Relaxed point defects in Al2O3 (Pbcn)

Each is one defect in a periodic cell, named by the atoms that it adds and removes. Nearby atoms may have rearranged, and its site needn't be the most stable one. Unless it was free, the lattice is the bulk crystal's, which may come from another functional.

One interstitial Cu atom (Al32CuO48, net moment 1 μB), relaxed in r2SCAN with the lattice free:
81
Lattice="0.0278 -9.688 0.0139 -7.0356 -4.817 -5.029 7.057 -4.8574 -5.0208" pbc="T T T"
O 0.072 -14.772 -8.773
O 0.07 -9.877 -8.82
O 2.49 -10.186 -8.058
O 2.461 -14.96 -7.953
O 1.123 -12.603 -8.017
O 1.097 -7.748 -8.017
Al -2.698 -15.747 -7.704
Al -0.714 -13.322 -7.686
Al -2.695 -10.898 -7.719
Al -0.723 -8.446 -7.725
Al 0.786 -15.718 -7.36
Al 0.829 -10.847 -7.437
Al 2.786 -8.457 -7.421
Al 2.751 -13.163 -7.346
Al 4.01 -15.44 -7.177
O -2.405 -9.126 -7.185
O -2.379 -14.025 -7.064
O -1.019 -11.532 -7.135
O -1.034 -16.423 -7.017
O -3.488 -11.9 -6.364
O 0.073 -14.313 -6.283
O 3.526 -11.8 -6.273
O 0.053 -9.411 -6.325
O -3.477 -7.027 -6.306
O 3.441 -7.077 -6.194
O -4.561 -14.069 -5.626
O 1.12 -11.574 -5.557
O 2.496 -14.017 -5.485
O -5.893 -11.603 -5.535
O -4.558 -9.16 -5.531
O 2.461 -9.18 -5.516
O 1.07 -6.736 -5.482
Al -0.694 -10.821 -5.353
O -5.844 -6.743 -5.424
Al -2.753 -13.37 -5.287
Al -2.729 -8.424 -5.211
Al -0.739 -6.04 -5.16
Al 4.341 -13.286 -5.118
Al 6.346 -10.92 -5.135
Al 4.315 -8.497 -5.144
Al 6.38 -6.101 -5.119
Al -6.191 -13.319 -4.897
Al 0.78 -13.313 -4.876
O -1.042 -12.656 -4.853
Al -4.153 -10.922 -4.928
Al 2.774 -10.891 -4.864
O -2.378 -10.155 -4.868
Al 0.785 -8.489 -4.876
Al -4.226 -6.06 -4.884
Al -6.197 -8.48 -4.83
Al 2.698 -6.092 -4.764
O 4.637 -5.397 -4.578
O 6.014 -12.632 -4.501
O 4.658 -10.222 -4.506
O -1.06 -7.778 -4.512
O 6.005 -7.839 -4.453
O -2.416 -5.36 -4.539
O -3.654 -12.476 -3.936
O 3.554 -12.329 -3.773
O 0.031 -9.935 -3.789
O -3.483 -7.477 -3.764
O 3.547 -7.521 -3.768
O -0.005 -5.058 -3.731
Cu -1.787 -11.675 -3.456
O 2.473 -10.226 -3.036
O 1.11 -7.798 -3.025
O 2.445 -5.387 -3.012
O 1.119 -2.967 -3.046
Al -0.726 -8.497 -2.662
Al -2.716 -6.036 -2.655
Al -0.64 -3.745 -2.477
Al 2.777 -8.493 -2.39
Al 2.801 -3.64 -2.386
Al 0.825 -10.904 -2.337
Al 0.794 -6.093 -2.327
O -1.039 -6.738 -2.001
O -2.402 -4.314 -1.968
O -2.42 -8.965 -1.894
O -0.773 -2.074 -1.737
O 0.041 -9.463 -1.262
O 0.086 -4.683 -1.178

N in place of one O atom (Al32NO47, charge +3), loosely relaxed in r2SCAN:
80
Lattice="0 9.5964 0 -7.0183 4.7982 -4.9391 -7.0183 4.7982 4.9391" pbc="T T T"
O -7.02 14.14 -3.724
O -4.556 9.157 -3.163
O -4.595 4.224 -2.991
O -6.024 11.35 -3.023
O -5.888 6.609 -2.941
Al -7.725 5.964 -2.659
Al -9.859 8.453 -2.676
Al -7.924 10.892 -2.64
Al -9.756 13.246 -2.625
Al -4.206 5.895 -2.371
N -7.177 8.973 -2.408
Al -4.277 10.81 -2.369
Al -6.268 13.186 -2.346
Al -5.499 8.132 -2.08
O -8.121 7.919 -2.028
O -9.523 10.163 -1.995
O -8.122 12.558 -1.982
O -9.402 14.983 -2.014
O -3.755 7.558 -1.386
O -3.506 2.621 -1.252
O -10.489 7.475 -1.276
O -10.562 12.273 -1.283
O -6.993 5.044 -1.241
O -7.272 9.842 -1.185
O -4.718 10.039 -0.616
O -5.953 12.483 -0.552
O -11.59 14.948 -0.59
O -4.536 5.291 -0.513
O -11.608 10.13 -0.521
O -12.933 17.376 -0.539
O -5.985 7.712 -0.386
O -13 12.552 -0.431
Al -0.832 3.498 -0.302
Al -0.787 8.428 -0.176
Al -9.763 10.821 -0.176
Al -2.721 10.806 -0.191
Al -7.783 13.219 -0.175
Al -9.756 15.61 -0.183
Al -2.725 5.934 -0.133
Al -7.797 8.393 -0.003
Al -4.338 3.547 0.107
Al -11.263 8.416 0.117
Al -13.246 10.765 0.134
Al -11.276 13.214 0.087
Al -13.176 15.722 0.052
Al -6.232 5.952 0.171
Al -4.254 8.405 0.22
Al -6.242 10.818 0.212
O -9.429 13.882 0.439
O -1.071 1.878 0.513
O -2.275 4.275 0.544
O -1.056 6.637 0.508
O -8.118 6.676 0.482
O -9.45 9.095 0.524
O -2.454 9.086 0.46
O -8.081 11.483 0.487
O -3.494 6.972 1.173
O -10.511 11.755 1.207
O -3.554 11.758 1.163
O -7.02 14.149 1.227
O -10.559 16.553 1.19
O -7.01 9.395 1.293
O -4.593 4.304 1.909
O -4.572 9.118 1.943
O -5.932 6.693 1.991
O -5.951 11.499 1.997
Al -9.71 13.201 2.23
Al -7.793 5.975 2.293
Al -9.783 8.358 2.288
Al -7.793 10.798 2.347
Al -4.281 6.043 2.601
Al -6.202 8.417 2.635
Al -4.251 10.847 2.59
Al -6.242 13.241 2.615
O -8.113 7.706 2.92
O -9.464 14.91 2.94
O -9.452 10.117 2.997
O -8.151 12.498 3.003
O -7.039 5.049 3.691
O -7.032 9.813 3.825

N in place of one O atom (Al32NO47, charge +2, atomic moments summing to 0.8 μB), loosely relaxed in r2SCAN:
80
Lattice="0 9.5964 0 -7.0183 4.7982 -4.9391 -7.0183 4.7982 4.9391" pbc="T T T"
O -6.994 14.211 -3.766
O -7.023 9.368 -3.704
O -4.563 4.259 -2.979
O -5.942 11.477 -2.981
O -4.629 9.033 -2.943
Al -8.05 6.055 -2.779
Al -9.79 8.419 -2.614
Al -7.792 10.82 -2.618
Al -9.785 13.191 -2.592
N -5.916 6.454 -2.475
Al -6.209 13.196 -2.385
Al -6.307 8.505 -2.263
Al -4.287 10.791 -2.324
Al -4.105 5.928 -2.234
O -8.128 7.75 -2.011
O -9.454 10.14 -1.96
O -8.052 12.642 -1.926
O -9.42 14.883 -1.903
O -6.685 5.559 -1.626
O -3.521 2.637 -1.228
O -10.535 7.421 -1.237
O -3.447 7.426 -1.186
O -7.048 9.87 -1.225
O -10.525 12.232 -1.205
O -5.914 7.769 -0.488
O -11.63 10.085 -0.525
O -4.595 10.124 -0.505
O -5.986 12.575 -0.542
O -11.607 14.892 -0.486
O -12.97 17.297 -0.522
O -4.55 5.309 -0.448
O -12.963 12.461 -0.423
Al -0.773 3.626 -0.157
Al -0.78 8.389 -0.194
Al -2.776 10.812 -0.193
Al -2.722 6.009 -0.085
Al -7.828 8.421 -0.146
Al -9.814 10.776 -0.137
Al -7.869 13.059 -0.067
Al -9.777 15.582 -0.143
Al -13.316 10.707 -0.029
Al -11.301 8.359 0.145
Al -4.273 3.588 0.16
Al -6.174 6.061 0.197
Al -4.244 8.41 0.167
Al -6.242 10.776 0.153
Al -11.312 13.167 0.176
Al -13.264 15.576 0.154
O -1.075 1.882 0.443
O -8.086 6.667 0.445
O -2.421 4.279 0.524
O -1.078 6.699 0.527
O -9.468 9.063 0.502
O -2.414 9.117 0.53
O -8.145 11.412 0.523
O -9.463 13.844 0.541
O -7.008 14.18 1.086
O -7.017 9.344 1.23
O -10.52 16.526 1.239
O -3.499 6.983 1.266
O -10.597 11.715 1.262
O -3.474 11.732 1.256
O -5.942 11.483 1.925
O -4.598 4.28 1.964
O -5.93 6.685 1.974
O -4.581 9.095 1.986
Al -7.833 5.987 2.254
Al -9.752 8.345 2.311
Al -7.779 10.753 2.319
Al -9.785 13.166 2.338
Al -4.268 6.012 2.625
Al -6.252 8.405 2.612
Al -4.309 10.82 2.638
Al -6.258 13.197 2.571
O -8.092 12.495 2.927
O -8.093 7.693 2.953
O -9.411 10.068 2.996
O -9.472 14.895 2.967
O -7.054 4.994 3.591
O -6.997 9.814 3.705

N in place of one O atom (Al32NO47, atomic moments summing to 0.7 μB), loosely relaxed in r2SCAN:
80
Lattice="0 9.5964 0 -7.0183 4.7982 -4.9391 -7.0183 4.7982 4.9391" pbc="T T T"
O -7.02 9.362 -3.702
O -7.036 14.144 -3.712
O -4.574 4.256 -2.976
N -5.847 6.693 -2.998
O -4.581 9.091 -2.979
O -5.94 11.483 -2.972
Al -7.864 5.984 -2.665
Al -9.768 8.39 -2.623
Al -7.784 10.79 -2.624
Al -9.772 13.176 -2.624
Al -4.223 5.986 -2.31
Al -6.253 8.423 -2.297
Al -4.278 10.81 -2.32
Al -6.244 13.216 -2.327
O -8.111 7.705 -1.97
O -9.444 10.112 -1.968
O -8.102 12.52 -1.962
O -9.463 14.898 -1.965
O -6.99 5.087 -1.288
O -3.51 2.634 -1.235
O -10.531 7.431 -1.237
O -3.487 7.438 -1.223
O -7.024 9.839 -1.232
O -10.534 12.231 -1.235
O -4.578 5.309 -0.5
O -5.939 7.722 -0.479
O -11.598 10.1 -0.514
O -4.594 10.112 -0.509
O -12.961 12.504 -0.497
O -5.943 12.517 -0.511
O -11.613 14.907 -0.506
O -12.956 17.303 -0.505
Al -0.764 3.604 -0.151
Al -7.785 8.407 -0.15
Al -0.775 8.403 -0.166
Al -9.758 10.802 -0.161
Al -2.755 10.804 -0.162
Al -7.787 13.202 -0.163
Al -9.761 15.602 -0.155
Al -2.74 6.006 -0.143
Al -6.245 5.993 0.143
Al -13.265 10.759 0.15
Al -4.276 3.588 0.153
Al -11.292 8.379 0.152
Al -4.276 8.386 0.153
Al -6.253 10.786 0.154
Al -11.294 13.187 0.151
Al -13.274 15.582 0.154
O -1.106 1.878 0.487
O -2.427 4.279 0.507
O -8.098 6.682 0.496
O -1.085 6.686 0.503
O -9.444 9.078 0.5
O -2.436 9.084 0.507
O -8.097 11.482 0.496
O -9.44 13.883 0.497
O -3.512 6.956 1.24
O -7.023 9.36 1.238
O -10.51 11.764 1.227
O -3.516 11.753 1.235
O -7.013 14.157 1.214
O -10.523 16.543 1.231
O -4.591 4.281 1.964
O -5.939 6.68 1.968
O -4.598 9.081 1.966
O -5.94 11.483 1.961
Al -7.783 5.986 2.308
Al -9.759 8.374 2.311
Al -7.783 10.783 2.312
Al -9.762 13.188 2.316
Al -4.281 6.005 2.623
Al -6.257 8.405 2.622
Al -4.286 10.805 2.623
Al -6.253 13.206 2.616
O -8.1 7.708 2.967
O -9.439 10.101 2.973
O -8.095 12.509 2.964
O -9.443 14.907 2.973
O -7.016 5.031 3.693
O -7.019 9.835 3.705

N in place of one O atom (Al80NO119, charge -1), relaxed in r2SCAN:
200
Lattice="7.0183 -9.5964 4.9391 -7.0183 -9.5964 4.9391 7.0183 -4.7982 -9.8781" pbc="T T T"
O 8.097 -7.72 -7.914
Al 6.249 -8.41 -7.564
O 4.588 -9.086 -6.91
O 5.928 -6.705 -6.896
O 3.507 -11.756 -6.174
O 10.521 -11.757 -6.179
O 7.017 -9.361 -6.175
O 3.506 -6.958 -6.177
O 8.101 -11.48 -5.445
O 2.427 -9.085 -5.446
O 9.443 -9.086 -5.444
Al 4.279 -13.186 -5.094
Al 11.29 -13.184 -5.088
Al 6.25 -10.785 -5.092
Al 4.272 -8.391 -5.094
Al 6.251 -5.991 -5.09
Al 4.284 -3.587 -5.105
Al 7.784 -13.204 -4.784
Al 2.72 -10.825 -4.769
Al 9.763 -10.807 -4.785
Al 7.784 -8.41 -4.785
Al 2.743 -6.008 -4.787
Al 0.781 -13.19 -4.74
O 4.598 -14.913 -4.439
O 11.589 -14.917 -4.445
O 5.954 -12.514 -4.444
O 4.603 -10.102 -4.442
O 5.937 -7.713 -4.429
O 4.587 -5.312 -4.434
O -0.032 -14.69 -3.705
O 7.02 -14.635 -3.705
O 3.563 -12.223 -3.706
O 10.508 -12.23 -3.707
O 7.024 -9.836 -3.704
O 3.511 -7.432 -3.705
O 8.098 -17.307 -2.976
O 2.442 -14.944 -2.977
O 9.443 -14.91 -2.973
N 1.069 -12.515 -2.992
O 8.096 -12.512 -2.97
O 2.452 -10.08 -2.982
O 9.443 -10.107 -2.971
O 1.082 -7.702 -2.976
O 2.425 -5.31 -2.973
Al 6.246 -18.001 -2.625
Al 4.265 -15.597 -2.622
Al 11.305 -15.597 -2.623
Al -0.697 -13.172 -2.623
Al 6.243 -13.206 -2.625
Al 4.272 -10.804 -2.626
Al 6.252 -8.409 -2.622
Al 4.276 -6.006 -2.627
Al 2.684 -13.163 -2.352
Al 2.742 -17.983 -2.318
Al 9.76 -17.983 -2.315
Al 0.76 -15.581 -2.32
Al 7.784 -15.584 -2.316
Al 9.764 -13.188 -2.316
Al 0.782 -10.819 -2.346
Al 7.784 -10.789 -2.314
Al 2.744 -8.381 -2.318
Al 0.764 -5.987 -2.318
Al 2.742 -3.587 -2.318
O 4.585 -18.681 -1.969
O 5.934 -16.278 -1.97
O 4.592 -13.882 -1.965
O 11.608 -13.874 -1.969
O 5.941 -11.479 -1.968
O 4.599 -9.078 -1.961
O 5.936 -6.684 -1.963
O -1.127 -11.459 -1.937
O 7.008 -18.943 -1.241
O 3.513 -16.562 -1.232
O -0.026 -14.19 -1.207
O 7.017 -14.156 -1.236
O 10.504 -11.758 -1.235
O 3.514 -11.748 -1.229
O 0.007 -9.354 -1.239
O 7.02 -9.358 -1.233
O 3.509 -6.955 -1.237
O -0.002 -4.56 -1.238
O 8.09 -21.063 -0.557
O 1.085 -16.292 -0.501
O 8.097 -16.28 -0.506
O 2.426 -13.889 -0.494
O 9.441 -13.883 -0.502
O 1.074 -11.467 -0.457
O 8.093 -11.481 -0.499
O 2.433 -9.077 -0.5
O 1.08 -6.683 -0.504
O 2.427 -4.288 -0.507
O 1.086 -1.896 -0.513
Al 6.257 -20.394 -0.153
Al 4.276 -17.984 -0.154
Al 6.246 -15.581 -0.157
Al 4.256 -13.184 -0.173
Al -0.759 -10.786 -0.165
Al 6.247 -10.788 -0.153
Al 4.276 -8.388 -0.154
Al -0.769 -5.989 -0.156
Al 0.767 -13.208 0.14
Al 0.766 -8.41 0.149
Al 7.781 -18.006 0.151
Al 2.74 -15.606 0.152
Al 7.781 -13.206 0.152
Al 2.736 -10.809 0.15
Al 2.741 -6.009 0.152
Al 0.765 -3.609 0.152
O 5.896 -22.106 0.473
O 4.586 -19.704 0.504
O 5.931 -17.3 0.502
O 4.588 -14.908 0.504
O -1.083 -12.511 0.511
O 5.931 -12.512 0.502
O -2.431 -10.111 0.503
O 4.591 -10.109 0.508
O -1.084 -7.709 0.502
O 5.936 -7.713 0.501
O -1.085 -2.922 0.497
O 7.014 -19.417 1.228
O 3.504 -17.034 1.235
O -0.001 -14.639 1.245
O 7.015 -14.633 1.233
O -3.509 -12.237 1.232
O 3.508 -12.235 1.236
O -0.009 -9.828 1.239
O 7.015 -9.838 1.237
O 3.508 -7.436 1.232
O -0.002 -5.042 1.233
O 1.08 -17.309 1.97
O 2.428 -14.913 1.972
O 1.08 -12.516 1.977
O 8.097 -12.508 1.964
O -4.591 -10.112 1.963
O 2.425 -10.11 1.967
O 1.082 -7.71 1.964
O 2.426 -5.313 1.962
Al 4.271 -20.405 2.321
Al 6.255 -18.01 2.315
Al 4.274 -15.607 2.313
Al -0.762 -13.208 2.312
Al 6.247 -13.204 2.311
Al -2.741 -10.807 2.312
Al 4.272 -10.807 2.313
Al -0.766 -8.409 2.314
Al 6.256 -8.407 2.327
Al -2.747 -6.01 2.318
Al 4.275 -6.01 2.314
Al 2.742 -17.983 2.625
Al 0.766 -15.585 2.626
Al 2.741 -13.186 2.62
Al 0.764 -10.788 2.619
Al 7.785 -10.782 2.63
Al -4.28 -8.387 2.63
Al 2.743 -8.387 2.623
Al 0.766 -5.989 2.623
O 4.583 -18.671 2.973
O 5.935 -16.281 2.973
O -2.427 -13.882 2.973
O 4.589 -13.884 2.974
O -1.081 -11.484 2.974
O 5.933 -11.482 2.972
O -2.422 -9.083 2.968
O 4.589 -9.084 2.971
O -1.081 -6.685 2.97
O 3.507 -16.554 3.706
O -0.002 -14.158 3.707
O -3.507 -11.759 3.702
O 3.505 -11.761 3.701
O 0.003 -9.36 3.703
O 7.029 -9.356 3.712
O 2.425 -18.678 4.437
O 1.081 -16.28 4.434
O 2.427 -13.883 4.434
O 1.081 -11.482 4.436
O -4.574 -9.089 4.425
O 2.423 -9.082 4.433
Al 4.275 -17.985 4.785
Al -0.768 -15.586 4.786
Al -2.742 -13.186 4.781
Al 4.273 -13.186 4.785
Al -0.765 -10.786 4.785
Al 6.246 -10.786 4.784
Al 2.74 -20.404 5.095
Al 0.763 -18.005 5.096
Al 2.742 -15.606 5.094
Al 0.766 -13.206 5.092
Al -4.277 -10.808 5.094
Al 2.744 -10.807 5.094
O -2.429 -14.909 5.44
O 4.588 -14.911 5.441
O -1.079 -12.512 5.44
O 3.508 -17.035 6.175
O 0 -14.632 6.17
O -3.504 -12.247 6.169
O 3.507 -12.238 6.174
O 1.08 -17.31 6.892
O 2.426 -14.907 6.897
Al 0.763 -15.582 7.559
O -1.088 -16.274 7.894

N in place of one O atom (Al80NO119, charge +1), relaxed in r2SCAN:
200
Lattice="7.0183 -9.5964 4.9391 -7.0183 -9.5964 4.9391 7.0183 -4.7982 -9.8781" pbc="T T T"
O 8.094 -7.711 -7.921
Al 6.261 -8.394 -7.565
O 4.596 -9.066 -6.906
O 5.97 -6.573 -6.855
O 4.621 -4.295 -6.872
O 3.496 -11.761 -6.179
O 10.516 -11.753 -6.183
O 7.018 -9.347 -6.181
O 3.518 -6.963 -6.171
O 9.439 -9.072 -5.452
O 8.095 -11.478 -5.45
O 2.424 -9.098 -5.443
Al 4.272 -13.195 -5.103
Al 11.249 -13.189 -5.13
Al 6.245 -10.792 -5.095
Al 4.234 -8.425 -5.092
Al 4.264 -3.588 -5.092
Al 6.18 -6.126 -5.018
Al 0.77 -13.284 -4.786
Al 7.773 -13.204 -4.796
Al 2.736 -10.826 -4.781
Al 9.756 -10.802 -4.795
Al 7.795 -8.418 -4.799
Al 2.728 -6.02 -4.785
O 4.6 -14.92 -4.447
O 11.59 -14.894 -4.43
O 5.929 -12.514 -4.437
O 4.577 -10.131 -4.433
O 5.912 -7.779 -4.432
O 4.589 -5.33 -4.433
O -0.038 -14.673 -3.758
O 7.025 -14.637 -3.71
O 3.49 -12.25 -3.708
O 10.533 -12.246 -3.696
O 7.019 -9.845 -3.713
O 3.498 -7.448 -3.708
O 8.098 -17.308 -2.983
O 2.463 -14.946 -2.992
O 9.451 -14.9 -2.962
O 8.093 -12.506 -2.984
O 2.416 -10.135 -2.964
O 9.441 -10.104 -2.981
O 1.077 -7.717 -2.975
O 2.428 -5.317 -2.979
Al -0.978 -13.124 -2.774
N 1.089 -12.66 -2.76
Al 6.259 -18.012 -2.635
Al 4.29 -15.632 -2.639
Al 11.274 -15.599 -2.625
Al 6.259 -13.21 -2.628
Al 4.273 -10.813 -2.619
Al 6.244 -8.427 -2.627
Al 4.253 -6.01 -2.618
Al 0.8 -15.571 -2.392
Al 2.75 -17.989 -2.328
Al 9.751 -17.982 -2.324
Al 7.78 -15.589 -2.319
Al 2.846 -13.23 -2.295
Al 9.725 -13.171 -2.31
Al 0.752 -10.773 -2.267
Al 7.777 -10.787 -2.32
Al 2.734 -8.393 -2.314
Al 0.763 -5.991 -2.315
Al 2.739 -3.588 -2.322
O 4.597 -18.684 -1.97
O 5.94 -16.291 -1.972
O 4.608 -13.899 -1.969
O 5.94 -11.485 -1.971
O -1.132 -11.444 -1.996
O 4.585 -9.087 -1.971
O 5.942 -6.673 -2.021
O 0.371 -13.639 -1.671
O 7.031 -18.976 -1.242
O 3.502 -16.558 -1.24
O 7.025 -14.16 -1.238
O 3.543 -11.761 -1.217
O 10.509 -11.76 -1.243
O 7.02 -9.356 -1.246
O -0.019 -9.345 -1.231
O 3.513 -6.958 -1.237
O -0.008 -4.556 -1.236
O 8.099 -16.292 -0.508
O 1.036 -16.206 -0.549
O 2.47 -13.879 -0.478
O 9.453 -13.886 -0.503
O 8.096 -11.485 -0.512
O 1.094 -11.403 -0.45
O 2.428 -9.068 -0.51
O 1.078 -6.68 -0.508
O 2.431 -4.291 -0.516
O 1.086 -1.9 -0.519
O 8.089 -21.124 -0.426
Al 6.248 -20.381 -0.157
Al 4.276 -17.98 -0.16
Al 6.256 -15.589 -0.154
Al -0.79 -10.761 -0.152
Al 6.251 -10.787 -0.16
Al 4.274 -8.381 -0.159
Al -0.774 -5.982 -0.157
Al 4.291 -13.18 -0.125
Al 0.836 -13.118 0.143
Al 2.74 -6.009 0.149
Al 0.771 -3.614 0.144
Al 7.78 -18.015 0.157
Al 2.75 -15.596 0.151
Al 7.784 -13.208 0.155
Al 2.764 -10.783 0.153
Al 0.759 -8.399 0.153
O -1.068 -12.52 0.44
O 5.896 -22.111 0.451
O 4.578 -19.704 0.498
O 5.936 -17.315 0.498
O 4.602 -14.913 0.509
O 5.941 -12.51 0.505
O -2.441 -10.107 0.493
O 4.591 -10.102 0.504
O -1.091 -7.701 0.502
O 5.937 -7.71 0.484
O -1.095 -2.905 0.524
O 0.011 -14.603 1.091
O 7.015 -19.44 1.241
O 3.501 -17.026 1.226
O 7.023 -14.637 1.232
O -3.5 -12.236 1.231
O 3.511 -12.225 1.247
O -0.022 -9.816 1.239
O 7.018 -9.835 1.223
O 3.51 -7.432 1.23
O -0.002 -5.032 1.229
O 1.074 -17.297 1.922
O 2.414 -14.902 1.959
O 1.078 -12.507 1.954
O 8.101 -12.511 1.957
O -4.591 -10.113 1.956
O 2.422 -10.103 1.962
O 1.075 -7.703 1.96
O 2.427 -5.31 1.959
Al 4.24 -20.365 2.317
Al 6.242 -18 2.31
Al 4.277 -15.602 2.314
Al -0.774 -13.19 2.278
Al 6.25 -13.21 2.312
Al -2.748 -10.801 2.309
Al 4.27 -10.805 2.316
Al -0.777 -8.4 2.312
Al 6.249 -8.41 2.305
Al -2.748 -6.004 2.312
Al 4.28 -6.009 2.305
Al 2.736 -17.968 2.62
Al 0.766 -15.574 2.585
Al 2.744 -13.182 2.628
Al 0.761 -10.774 2.611
Al 7.788 -10.788 2.613
Al -4.278 -8.388 2.615
Al 2.727 -8.38 2.605
Al 0.762 -5.982 2.615
O -1.083 -11.48 2.944
O 4.574 -18.657 2.969
O 5.934 -16.277 2.968
O -2.424 -13.883 2.953
O 4.583 -13.88 2.974
O 5.93 -11.49 2.969
O -2.434 -9.08 2.965
O 4.583 -9.083 2.969
O -1.088 -6.676 2.974
O 0.004 -14.161 3.646
O 3.5 -16.543 3.699
O -3.501 -11.766 3.692
O 3.509 -11.752 3.711
O -0.008 -9.355 3.698
O 7.016 -9.37 3.682
O 2.421 -18.674 4.426
O 1.073 -16.281 4.412
O 2.42 -13.876 4.434
O 1.078 -11.48 4.42
O -4.585 -9.106 4.426
O 2.417 -9.078 4.429
Al 4.267 -17.971 4.779
Al -0.762 -15.588 4.761
Al -2.733 -13.196 4.768
Al 4.267 -13.185 4.789
Al -0.763 -10.786 4.774
Al 6.227 -10.805 4.751
Al 2.734 -20.4 5.088
Al 0.764 -18.002 5.083
Al 2.733 -15.602 5.088
Al 0.758 -13.206 5.068
Al -4.259 -10.827 5.077
Al 2.731 -10.804 5.09
O -2.421 -14.913 5.428
O 4.583 -14.904 5.444
O -1.072 -12.517 5.419
O 0.005 -14.634 6.149
O 3.501 -17.029 6.168
O -3.498 -12.258 6.161
O 3.505 -12.227 6.177
O 1.079 -17.305 6.905
O 2.424 -14.907 6.908
Al 0.76 -15.589 7.548
O -1.076 -16.281 7.901

Hg in place of one Al atom (Al31HgO48, charge -1), loosely relaxed in r2SCAN:
80
Lattice="0 9.5964 0 -7.0183 4.7982 -4.9391 -7.0183 4.7982 4.9391" pbc="T T T"
O -7.027 9.37 -3.683
O -7.207 14.037 -3.578
O -4.623 4.292 -3.021
O -4.593 9.088 -2.988
O -5.934 11.479 -2.972
O -5.939 6.72 -2.667
Al -9.728 8.374 -2.655
Al -7.769 5.987 -2.634
Al -7.76 10.786 -2.632
Al -9.739 13.181 -2.634
Al -4.28 6.006 -2.294
Al -6.253 8.444 -2.265
Al -4.272 10.808 -2.325
Al -6.274 13.192 -2.296
O -9.364 10.105 -2.06
O -9.451 14.897 -1.973
O -8.098 7.719 -1.922
O -8.123 12.456 -1.907
O -3.525 2.65 -1.259
O -10.494 7.414 -1.266
O -10.54 12.216 -1.256
O -7.051 5.015 -1.198
O -3.529 7.437 -1.242
O -7.003 9.844 -1.216
O -11.285 9.911 -0.733
O -12.932 12.828 -0.556
O -4.603 5.307 -0.512
O -4.6 10.116 -0.521
O -5.937 12.497 -0.508
O -11.59 14.967 -0.513
O -12.944 17.313 -0.498
O -5.94 7.74 -0.394
Al -2.732 6.011 -0.168
Al -9.711 10.774 -0.204
Al -2.756 10.821 -0.151
Al -7.793 13.195 -0.158
Al -9.74 15.603 -0.177
Al -0.759 3.617 -0.148
Al -7.762 8.393 -0.129
Al -0.788 8.416 -0.149
Al -4.282 3.59 0.143
Al -11.251 8.327 0.123
Al -11.274 13.233 0.118
Al -13.281 15.592 0.137
Al -6.256 5.975 0.159
Al -4.273 8.398 0.158
Hg -12.971 10.786 0.169
Al -6.242 10.788 0.167
O -2.439 4.293 0.47
O -8.097 6.668 0.524
O -1.091 6.699 0.509
O -9.385 9.056 0.53
O -2.478 9.083 0.475
O -8.104 11.473 0.504
O -9.461 13.87 0.493
O -1.211 1.964 0.568
O -3.51 6.963 1.21
O -10.565 11.726 1.194
O -3.565 11.756 1.216
O -7.023 14.134 1.213
O -10.52 16.553 1.221
O -7.017 9.373 1.252
O -4.594 4.269 1.902
O -5.933 6.659 2.016
O -4.59 9.094 1.958
O -5.949 11.479 1.965
Al -7.788 5.969 2.323
Al -9.75 8.382 2.306
Al -7.821 10.783 2.299
Al -9.783 13.176 2.311
Al -4.223 5.973 2.56
Al -6.245 8.432 2.616
Al -4.273 10.811 2.616
Al -6.269 13.186 2.601
O -8.157 12.46 2.942
O -8.093 7.707 2.978
O -9.488 10.103 2.958
O -9.482 14.916 2.955
O -7.133 4.891 3.614
O -7.085 9.913 3.702

Hg in place of one Al atom (Al31HgO48, charge +3), loosely relaxed in r2SCAN:
80
Lattice="0 9.5964 0 -7.0183 4.7982 -4.9391 -7.0183 4.7982 4.9391" pbc="T T T"
O -7.017 9.363 -3.704
O -7.145 14.067 -3.61
O -4.621 4.318 -3.013
O -4.575 9.094 -2.975
O -5.929 11.491 -2.971
O -5.94 6.715 -2.774
Al -9.751 8.405 -2.606
Al -7.776 10.796 -2.637
Al -9.775 13.188 -2.63
Al -7.851 6.002 -2.472
Al -4.21 5.999 -2.285
Al -6.24 8.502 -2.284
Al -4.283 10.816 -2.33
Al -6.188 13.183 -2.248
O -9.431 10.127 -1.974
O -8.104 12.529 -1.984
O -8.106 7.738 -1.932
O -9.458 14.897 -1.933
O -3.509 2.645 -1.249
O -7.012 5.024 -1.195
O -10.526 7.43 -1.239
O -3.482 7.438 -1.241
O -7.014 9.86 -1.232
O -10.525 12.234 -1.234
O -11.492 10.017 -0.623
O -4.576 5.314 -0.514
O -5.918 7.71 -0.495
O -4.582 10.108 -0.517
O -5.917 12.514 -0.491
O -12.922 12.712 -0.514
O -11.597 14.928 -0.495
O -12.964 17.331 -0.495
Al -0.815 3.72 -0.178
Al -2.741 6.011 -0.152
Al -0.821 8.317 -0.176
Al -7.802 8.421 -0.158
Al -9.709 10.819 -0.163
Al -2.799 10.763 -0.207
Al -7.77 13.217 -0.128
Al -9.75 15.613 -0.139
Al -4.249 3.604 0.137
Al -4.258 8.386 0.146
Al -6.228 10.789 0.149
Al -6.218 5.98 0.172
Al -11.272 8.327 0.169
Hg -13.233 10.794 0.21
Al -11.206 13.235 0.163
Al -13.248 15.593 0.163
O -2.435 4.293 0.507
O -8.087 6.692 0.507
O -1.086 6.655 0.504
O -9.437 9.089 0.511
O -2.424 9.08 0.486
O -8.086 11.498 0.506
O -9.427 13.885 0.522
O -1.161 1.937 0.603
O -3.501 6.97 1.214
O -7.012 9.367 1.22
O -10.568 11.734 1.21
O -3.434 11.737 1.23
O -10.511 16.558 1.242
O -6.99 14.157 1.256
O -4.553 4.271 1.942
O -5.872 11.472 1.944
O -5.927 6.675 2.009
O -4.573 9.086 1.954
Al -7.809 6.018 2.26
Al -9.737 8.382 2.311
Al -7.795 10.779 2.29
Al -9.762 13.192 2.317
Al -4.224 6.017 2.563
Al -6.231 8.429 2.568
Al -4.248 10.789 2.639
Al -6.185 13.159 2.588
O -8.072 7.711 3.01
O -9.433 10.099 2.972
O -8.095 12.498 2.963
O -9.426 14.914 2.968
O -7.099 4.95 3.641
O -7.004 9.865 3.694
